Relaxed point defects in Lu3As5O12 (R3)

Each is one defect in a periodic cell, named by the atoms that it adds and removes. Nearby atoms may have rearranged, and its site needn't be the most stable one. Unless it was free, the lattice is the bulk crystal's, which may come from another functional.

N in place of one O atom (As20Lu12NO47, charge -1), loosely relaxed in r2SCAN:
80
Lattice="-7.3886 -4.2658 6.0125 0 8.5316 6.0125 -7.3886 4.2658 -6.0125" pbc="T T T"
As -5.355 3.082 -4.055
As -7.414 6.658 -4.025
As -9.394 3.093 -3.946
O -5.992 3.584 -2.246
O -7.554 5.906 -2.199
O -8.777 3.392 -2.121
Lu -3.768 4.285 -1.416
Lu -9.111 1.02 -1.333
Lu -11.189 4.217 -1.263
As -7.398 4.293 -1.335
O -11.151 1.995 -1.165
O -3.571 2.118 -1.179
Lu -5.614 7.623 -1.247
O -7.539 8.662 -1.148
O -7.287 1.738 -0.399
O -9.587 5.559 -0.368
O -5.249 5.562 -0.392
O -9.739 1.26 0.952
O -11.172 3.719 0.987
O -3.838 3.869 0.988
O -5.928 7.823 1.023
N -5.194 1.245 1.052
O -8.821 7.628 1.064
As -6.931 1.773 1.37
As -11.291 1.994 1.423
As -5.076 5.247 1.362
As -9.335 5.843 1.37
Lu -9.298 -0.956 1.567
As -3.642 1.998 1.591
Lu -3.652 8.532 1.615
Lu -11.045 8.621 1.569
As -7.296 8.799 1.607
Lu -5.484 -1.059 1.712
Lu -12.865 5.271 1.727
O -7.39 0.096 1.814
O -3.745 6.307 1.762
O -10.942 6.398 1.833
O -1.393 3.414 2.412
O -11.222 -0.486 2.478
O -9.594 9.943 2.526
O -5.154 9.972 2.512
O -3.53 -0.484 2.573
O -13.466 3.344 2.591
O -11.005 2.173 3.338
O -3.814 2.245 3.369
O -7.314 8.523 3.352
O -2.207 5.63 4.024
O -3.737 8.001 4.016
O -8.814 -0.901 4.059
O -5.935 -0.768 4.073
O -12.471 5.536 4.059
O -11.147 8.072 4.078
As -9.344 -2.689 4.37
As -0.424 6.072 4.398
As -12.432 9.404 4.408
As -9.714 2.927 4.453
Lu -1.99 3.174 4.503
As -7.305 0.24 4.572
As -10.911 6.209 4.591
As -3.93 6.331 4.581
Lu -5.449 9.396 4.64
As -5.385 3.086 5.023
As -7.39 6.444 5.128
O -9.643 1.403 5.349
O -10.944 3.751 5.42
O -3.837 3.78 5.492
O -6.014 7.461 5.527
O -8.707 7.559 5.471
O -5.185 1.435 5.558
O -7.366 0.011 6.348
O -11.109 6.374 6.356
O -3.645 6.416 6.354
O -5.98 3.453 6.906
O -7.41 5.868 6.924
O -8.793 3.424 7.038
Lu -9.126 1.132 7.464
As -7.417 4.202 7.802
O -7.387 1.729 8.692
O -5.149 5.495 8.69
O -9.571 5.616 8.65

N in place of one O atom (As20Lu12NO47, charge +1), loosely relaxed in r2SCAN:
80
Lattice="-7.3886 -4.2658 6.0125 0 8.5316 6.0125 -7.3886 4.2658 -6.0125" pbc="T T T"
As -9.376 3.133 -3.982
As -5.371 3.093 -4.018
As -7.387 6.526 -4.041
O -8.692 3.327 -2.189
O -5.92 3.534 -2.185
O -7.485 5.841 -2.227
Lu -5.435 0.946 -1.332
Lu -11.222 4.178 -1.263
As -7.369 4.247 -1.34
O -11.103 1.96 -1.173
O -3.551 2.185 -1.215
O -7.444 8.595 -1.198
O -7.368 1.705 -0.388
O -9.601 5.504 -0.398
O -5.237 5.622 -0.391
N -5.029 1.159 0.963
O -9.546 1.346 1.044
O -11.156 3.768 1.043
O -8.797 7.553 1.036
O -3.686 3.798 1.05
O -5.918 7.627 1.072
As -7.735 1.766 1.357
As -9.427 5.731 1.355
As -5.377 5.825 1.366
Lu -11.04 8.636 1.532
Lu -9.311 -1.07 1.553
As -11.304 2.072 1.57
Lu -1.815 5.233 1.551
As -7.383 8.684 1.595
Lu -5.49 -1.033 1.725
As -3.999 2.252 1.68
Lu -12.91 5.272 1.687
Lu -3.64 8.597 1.725
O -7.433 0.089 1.801
O -10.981 6.411 1.782
O -3.763 6.369 1.784
O -11.207 -0.485 2.442
O -1.398 3.236 2.383
O -9.511 9.932 2.395
O -13.45 3.287 2.488
O -5.184 9.956 2.503
O -3.516 -0.551 2.608
O -11.066 2.192 3.335
O -3.674 2.153 3.339
O -7.372 8.412 3.328
O -8.821 -0.853 4.043
O -12.426 5.515 4.013
O -2.192 5.556 4.026
O -3.749 8.023 4.04
O -11.103 8.065 4.036
O -5.938 -0.746 4.058
As -9.314 -2.616 4.43
As -0.403 6.016 4.387
As -12.402 9.378 4.411
Lu -1.914 3.135 4.539
Lu -9.119 9.505 4.529
Lu -11.112 0.134 4.557
As -7.301 0.274 4.582
Lu -12.835 3.343 4.59
As -10.875 6.198 4.574
As -3.953 6.341 4.584
As -9.391 3.118 5.023
As -7.371 6.534 5.035
As -5.431 3.14 5.096
O -3.821 3.755 5.449
O -9.624 1.44 5.474
O -5.211 1.455 5.52
O -10.913 3.81 5.545
O -6.02 7.523 5.527
O -8.72 7.574 5.462
O -7.38 0.007 6.343
O -11.077 6.385 6.345
O -3.689 6.409 6.345
O -8.765 3.44 6.869
O -5.952 3.484 6.884
O -7.415 5.87 6.877
As -7.395 4.27 7.743
O -7.426 1.709 8.661
O -5.167 5.475 8.688
O -9.483 5.565 8.693

N in place of one O atom (As20Lu12NO47, charge +3), relaxed in r2SCAN:
80
Lattice="-7.3886 -4.2658 6.0125 0 8.5316 6.0125 -7.3886 4.2658 -6.0125" pbc="T T T"
As -5.719 3.258 -3.971
As -7.47 6.456 -3.906
O -5.982 3.684 -2.21
O -7.647 5.85 -2.114
O -8.811 3.34 -1.988
Lu -9.061 1.094 -1.539
Lu -11.155 4.045 -1.369
Lu -3.772 4.458 -1.381
Lu -9.298 7.371 -1.413
O -11.142 1.835 -1.19
O -3.58 2.254 -1.226
As -7.535 4.243 -1.212
O -7.49 8.625 -1.153
O -7.262 1.706 -0.431
O -9.611 5.421 -0.328
O -5.232 5.683 -0.331
O -11.44 3.378 0.942
N -5.174 1.265 1.027
O -9.57 1.372 1.034
O -3.667 3.798 1.042
O -8.774 7.49 1.092
O -5.879 7.756 1.078
As -7.109 1.761 1.323
As -9.342 5.68 1.401
As -5.406 5.941 1.412
Lu -9.388 -0.928 1.45
Lu -1.817 5.258 1.586
Lu -11.077 8.422 1.624
As -7.415 8.743 1.571
As -10.995 1.947 1.737
As -4.003 2.291 1.707
Lu -12.97 5.134 1.663
Lu -5.601 -1.142 1.761
O -7.42 0.091 1.761
O -10.959 6.211 1.806
O -3.778 6.424 1.847
O -11.508 0.118 2.06
O -9.568 9.861 2.316
O -1.427 3.275 2.439
O -3.59 -0.605 2.464
O -5.106 10.226 2.483
O -13.497 3.181 2.579
O -3.631 2.084 3.327
O -7.287 8.557 3.304
O -11.031 2.23 3.405
O -5.981 -0.768 4.025
O -8.923 -0.701 3.99
O -12.43 5.496 4.031
O -2.18 5.64 4.023
O -11.108 7.973 3.954
O -3.687 8.085 4.011
As -9.307 -2.477 4.369
As -0.358 6.048 4.388
As -12.413 9.245 4.389
As -10.838 6.151 4.539
As -3.86 6.393 4.494
As -7.288 0.318 4.577
Lu -5.401 9.469 4.609
Lu -12.877 3.412 4.663
As -7.334 6.555 5.039
As -5.413 3.053 5.123
As -9.331 3.156 5.113
O -8.657 7.641 5.433
O -5.127 1.367 5.511
O -9.647 1.478 5.519
O -3.827 3.736 5.486
O -10.889 3.84 5.54
O -5.952 7.528 5.523
O -7.389 0.047 6.334
O -11.009 6.417 6.299
O -3.561 6.462 6.351
O -5.969 3.376 6.916
O -8.79 3.468 6.936
O -7.336 5.852 6.859
As -2.298 7.198 7.544
Lu -11.027 4.459 7.673
As -7.363 4.263 7.764
O -9.527 5.742 8.644
O -7.399 1.691 8.669
O -5.201 5.382 8.665

N in place of one O atom (As20Lu12NO47, atomic moments summing to 0.7 μB), loosely relaxed in r2SCAN:
80
Lattice="-7.3886 -4.2658 6.0125 0 8.5316 6.0125 -7.3886 4.2658 -6.0125" pbc="T T T"
As -5.296 3.048 -4.081
As -7.397 6.6 -4.035
As -9.338 3.086 -3.946
O -5.956 3.53 -2.208
O -7.514 5.875 -2.227
O -8.743 3.368 -2.142
Lu -5.583 7.659 -1.363
Lu -9.106 1.021 -1.32
Lu -11.218 4.238 -1.325
As -7.363 4.264 -1.342
Lu -3.809 4.267 -1.342
O -11.13 2.015 -1.161
O -3.519 2.085 -1.163
O -7.534 8.632 -1.148
O -7.257 1.718 -0.412
O -9.618 5.539 -0.399
O -5.291 5.626 -0.409
N -5.134 1.232 1.007
O -9.686 1.309 0.991
O -11.07 3.802 1.007
O -3.678 3.772 0.984
O -5.966 7.627 1.045
O -8.83 7.549 1.132
As -6.913 1.779 1.344
As -11.233 2.061 1.447
As -9.5 5.621 1.362
As -5.434 5.841 1.358
Lu -9.266 -0.904 1.615
As -3.694 2.114 1.564
Lu -11.001 8.598 1.572
As -7.439 8.675 1.636
Lu -5.452 -1.094 1.688
Lu -12.957 5.301 1.692
O -3.814 6.372 1.745
O -7.336 0.114 1.806
O -11.014 6.378 1.81
O -1.389 3.329 2.395
O -11.204 -0.472 2.512
O -3.493 -0.52 2.537
O -13.457 3.339 2.528
O -9.518 9.913 2.5
O -5.113 9.932 2.486
O -3.688 2.144 3.308
O -11.015 2.239 3.355
O -7.342 8.439 3.37
O -2.247 5.556 4.007
O -3.707 7.975 4.022
O -8.802 -0.864 4.067
O -5.934 -0.754 4.069
O -12.497 5.574 4.054
O -11.121 8.085 4.088
As -9.268 -2.647 4.399
As -0.474 6.042 4.388
As -12.414 9.418 4.411
As -9.712 2.949 4.497
Lu -1.984 3.148 4.512
As -7.298 0.277 4.576
As -10.925 6.231 4.598
As -3.957 6.303 4.573
Lu -5.411 9.388 4.606
As -5.477 3.15 5.142
As -7.399 6.472 5.12
O -9.687 1.42 5.372
O -10.959 3.796 5.435
O -5.22 1.457 5.518
O -3.859 3.748 5.486
O -6.008 7.472 5.516
O -8.711 7.571 5.518
O -7.384 0.046 6.343
O -3.662 6.37 6.343
O -11.118 6.414 6.374
O -5.997 3.425 6.943
O -7.36 5.866 6.933
O -8.814 3.461 7.055
Lu -9.24 1.054 7.483
Lu -10.918 4.319 7.64
As -7.45 4.24 7.833
O -7.46 1.699 8.682
O -5.118 5.479 8.689
O -9.487 5.64 8.673

N in place of one O atom (As20Lu12NO47, charge +2, atomic moments summing to 0.8 μB), loosely relaxed in r2SCAN:
80
Lattice="-7.3886 -4.2658 6.0125 0 8.5316 6.0125 -7.3886 4.2658 -6.0125" pbc="T T T"
As -7.375 6.492 -3.958
As -9.305 3.153 -3.869
O -7.401 5.877 -2.157
O -8.75 3.398 -2.067
O -5.943 3.417 -1.994
Lu -5.602 1.063 -1.421
Lu -3.769 4.194 -1.439
Lu -5.565 7.573 -1.409
O -3.575 2.034 -1.251
Lu -11.132 4.236 -1.259
As -7.307 4.226 -1.227
O -7.463 8.634 -1.172
O -11.129 1.993 -1.096
O -9.609 5.616 -0.373
O -5.202 5.602 -0.399
O -7.429 1.728 -0.343
N -5.042 1.213 0.926
O -3.581 3.768 0.941
O -11.09 3.79 1.034
O -5.957 7.592 1.047
O -9.525 1.398 1.111
O -8.821 7.629 1.085
As -5.406 5.803 1.348
As -7.708 1.85 1.394
As -9.385 5.816 1.372
As -11.24 2.1 1.508
As -3.972 2.267 1.643
Lu -11.036 8.67 1.552
As -7.38 8.731 1.613
Lu -5.427 -0.976 1.672
Lu -12.895 5.294 1.676
Lu -9.136 -1.103 1.758
O -3.788 6.342 1.8
O -7.368 0.193 1.891
O -10.962 6.442 1.85
O -11.149 -0.547 2.403
O -1.335 3.294 2.396
O -5.101 9.863 2.405
O -13.409 3.287 2.457
O -9.512 9.952 2.473
O -3.48 -0.49 2.601
O -3.658 2.219 3.303
O -11.01 2.231 3.353
O -7.38 8.5 3.352
O -8.754 -0.787 4.023
O -12.503 5.574 4.003
O -5.915 -0.718 4.051
O -2.181 5.61 4.066
O -11.165 8.094 4.086
O -3.571 8.088 4.083
As -0.348 6.051 4.374
As -2.288 9.445 4.438
As -12.454 9.464 4.405
As -9.674 2.944 4.52
Lu -1.933 3.205 4.523
As -10.962 6.26 4.51
As -7.359 0.098 4.572
As -3.861 6.316 4.622
Lu -9.166 9.48 4.602
As -5.462 3.159 5.135
As -7.391 6.521 5.154
O -9.661 1.404 5.354
O -10.951 3.802 5.395
O -3.855 3.847 5.438
O -5.156 1.484 5.52
O -6.027 7.572 5.512
O -8.743 7.573 5.584
O -7.376 0.114 6.305
O -11.186 6.386 6.365
O -3.646 6.432 6.361
O -5.948 3.478 6.932
O -8.769 3.442 6.975
O -7.372 5.907 6.976
Lu -9.195 1.043 7.472
Lu -10.935 4.232 7.546
As -12.469 7.151 7.582
As -7.431 4.222 7.819
O -7.424 1.682 8.652
O -9.505 5.461 8.7
O -5.113 5.562 8.699
